Relaxed structures from a DFT study of CC(C)O adsorbed on Mo(321)

They can include metastable forms and reference structures, such as a clean host or a free molecule. Learned potentials proposed many of the starting structures, and made any amorphous part.

A slab (C3Mo66O), relaxed in rev-vdW-DF2 with the first 30 atoms held:
70
Lattice="9.9571 0 0 -1.9914 11.1768 0 0 0 22.5" pbc="T T F"
Mo 0 0 6
Mo 7.966 1.863 6
Mo 5.974 3.726 6
Mo 3.983 5.588 6
Mo 1.991 7.451 6
Mo 0 9.314 6
Mo 2.987 0.532 6.841
Mo 0.996 2.395 6.841
Mo 8.961 4.258 6.841
Mo 6.97 6.121 6.841
Mo 4.978 7.983 6.841
Mo 2.987 9.846 6.841
Mo 5.974 1.065 7.683
Mo 3.983 2.927 7.683
Mo 1.991 4.79 7.683
Mo 0 6.653 7.683
Mo 7.966 8.516 7.683
Mo 5.974 10.379 7.683
Mo 8.961 1.597 8.525
Mo 6.97 3.46 8.525
Mo 4.978 5.322 8.525
Mo 2.987 7.185 8.525
Mo 0.996 9.048 8.525
Mo -0.996 10.911 8.525
Mo 3.983 0.266 9.366
Mo 1.991 2.129 9.366
Mo 0 3.992 9.366
Mo 7.966 5.854 9.366
Mo 5.974 7.717 9.366
Mo 3.983 9.58 9.366
Mo 6.987 0.788 10.215
Mo 4.974 2.671 10.184
Mo 2.996 4.523 10.217
Mo 1.016 6.39 10.219
Mo -0.976 8.239 10.215
Mo 6.992 10.1 10.21
Mo 0.04 1.317 11.062
Mo 8.015 3.181 11.061
Mo 5.998 5.025 11.082
Mo 4.012 6.888 11.078
Mo 2.028 8.757 11.069
Mo 0.043 10.616 11.073
Mo 3.004 1.884 11.876
Mo 1.055 3.746 11.897
Mo -0.954 5.569 11.902
Mo 7.01 7.423 11.921
Mo 5.009 9.281 11.897
Mo 2.991 11.162 11.935
Mo 6.056 2.335 12.647
Mo 8.055 0.43 12.776
Mo 2.012 6.128 12.799
Mo 0.023 7.975 12.779
Mo 8.004 9.814 12.777
Mo 4.017 4.247 12.894
Mo 1.014 1.088 13.463
Mo 8.894 2.921 13.538
Mo 6.862 4.852 13.544
Mo 4.923 6.749 13.505
Mo 2.944 8.545 13.505
Mo 0.982 10.387 13.485
Mo -0.09 5.294 14.224
Mo 7.952 7.156 14.244
Mo 5.919 9.03 14.242
Mo 3.822 1.744 14.306
Mo 1.868 3.419 14.273
Mo 4.059 10.965 14.274
C 7.326 1.795 14.361
C 5.435 3.433 14.435
C 6.097 2.258 14.979
O 5.374 1.293 15.697

A slab (C3Mo66O), relaxed in rev-vdW-DF2 with the first 30 atoms held:
70
Lattice="9.9571 0 0 -1.9914 11.1768 0 0 0 22.5" pbc="T T F"
Mo 0 0 6
Mo 7.966 1.863 6
Mo 5.974 3.726 6
Mo 3.983 5.588 6
Mo 1.991 7.451 6
Mo 0 9.314 6
Mo 2.987 0.532 6.841
Mo 0.996 2.395 6.841
Mo 8.961 4.258 6.841
Mo 6.97 6.121 6.841
Mo 4.978 7.983 6.841
Mo 2.987 9.846 6.841
Mo 5.974 1.065 7.683
Mo 3.983 2.927 7.683
Mo 1.991 4.79 7.683
Mo 0 6.653 7.683
Mo 7.966 8.516 7.683
Mo 5.974 10.379 7.683
Mo 8.961 1.597 8.525
Mo 6.97 3.46 8.525
Mo 4.978 5.322 8.525
Mo 2.987 7.185 8.525
Mo 0.996 9.048 8.525
Mo -0.996 10.911 8.525
Mo 3.983 0.266 9.366
Mo 1.991 2.129 9.366
Mo 0 3.992 9.366
Mo 7.966 5.854 9.366
Mo 5.974 7.717 9.366
Mo 3.983 9.58 9.366
Mo 6.992 0.785 10.211
Mo 4.996 2.65 10.214
Mo 2.983 4.534 10.184
Mo 1.005 6.386 10.217
Mo -0.975 8.252 10.219
Mo 6.99 10.101 10.215
Mo 0.043 1.302 11.073
Mo 8.005 3.179 11.062
Mo 6.024 5.043 11.061
Mo 4.006 6.887 11.082
Mo 2.02 8.752 11.078
Mo 0.036 10.62 11.069
Mo 2.991 1.848 11.934
Mo 1.013 3.747 11.876
Mo -0.936 5.609 11.897
Mo 7.012 7.432 11.902
Mo 5.019 9.286 11.921
Mo 3.018 11.144 11.897
Mo 4.064 4.197 12.647
Mo 8.004 0.5 12.777
Mo 6.063 2.293 12.777
Mo 0.02 7.991 12.799
Mo 7.989 9.838 12.778
Mo 2.025 6.109 12.893
Mo 0.982 1.073 13.485
Mo 8.979 2.951 13.463
Mo 6.905 4.785 13.538
Mo 4.87 6.716 13.543
Mo 2.931 8.612 13.505
Mo 0.952 10.408 13.505
Mo 7.876 7.157 14.224
Mo 5.96 9.018 14.244
Mo 3.927 10.894 14.242
Mo 4.058 1.65 14.273
Mo 1.83 3.604 14.305
Mo -0.122 5.282 14.273
C 5.336 3.661 14.363
C 3.441 5.295 14.435
C 4.106 4.122 14.979
O 3.383 3.155 15.696
